Relaxed crystal structures

LiAlTe2 (Pna21), relaxed in r2SCAN:
{"group": "Pna2_1", "cell": {"a": 7.49, "b": 8.998, "c": 7.19}, "sites": [["Li", "4a", 0.088, 0.6216, 0], ["Al", "4a", 0.0733, 0.1261, 0.0023], ["Te", "4a", 0.066, 0.1185, 0.3688], ["Te", "4a", 0.0936, 0.6345, 0.3858]]}

LiAlTe2 (P41212), relaxed in r2SCAN:
{"group": "P4_12_12", "cell": {"a": 7.368, "c": 9.238}, "sites": [["Li", "4a", 0.8283, 0.8283, 0], ["Al", "4a", 0.1736, 0.1736, 0], ["Te", "8b", 0.3158, 0.2941, 0.7602]]}

Li2MgAl2Te5 (C2221), relaxed in r2SCAN:
{"group": "C222_1", "cell": {"a": 30.127, "b": 6.354, "c": 6.451}, "sites": [["Li", "4a", 0.4521, 0, 0], ["Li", "4a", 0.8536, 0, 0], ["Mg", "4a", 0.2479, 0, 0], ["Al", "4a", 0.0493, 0, 0], ["Al", "4a", 0.6469, 0, 0], ["Te", "4b", 0, 0.7709, 0.25], ["Te", "8c", 0.0974, 0.2535, 0.2321], ["Te", "8c", 0.1959, 0.7346, 0.2454]]}

Li2MgAl2Te5 (C222), no spin, relaxed in r2SCAN:
{"group": "C222", "cell": {"a": 30.191, "b": 6.446, "c": 6.322}, "sites": [["Mg", "2a", 0, 0, 0], ["Mg", "2c", 0.5, 0, 0.5], ["Al", "4f", 0.1019, 0, 0.5], ["Li", "4e", 0.6058, 0, 0], ["Al", "4e", 0.2005, 0, 0], ["Li", "4f", 0.7023, 0, 0.5], ["Te", "8l", 0.0547, 0.2477, 0.7444], ["Te", "8l", 0.1526, 0.2312, 0.2566], ["Te", "4k", 0.25, 0.25, 0.7714]]}
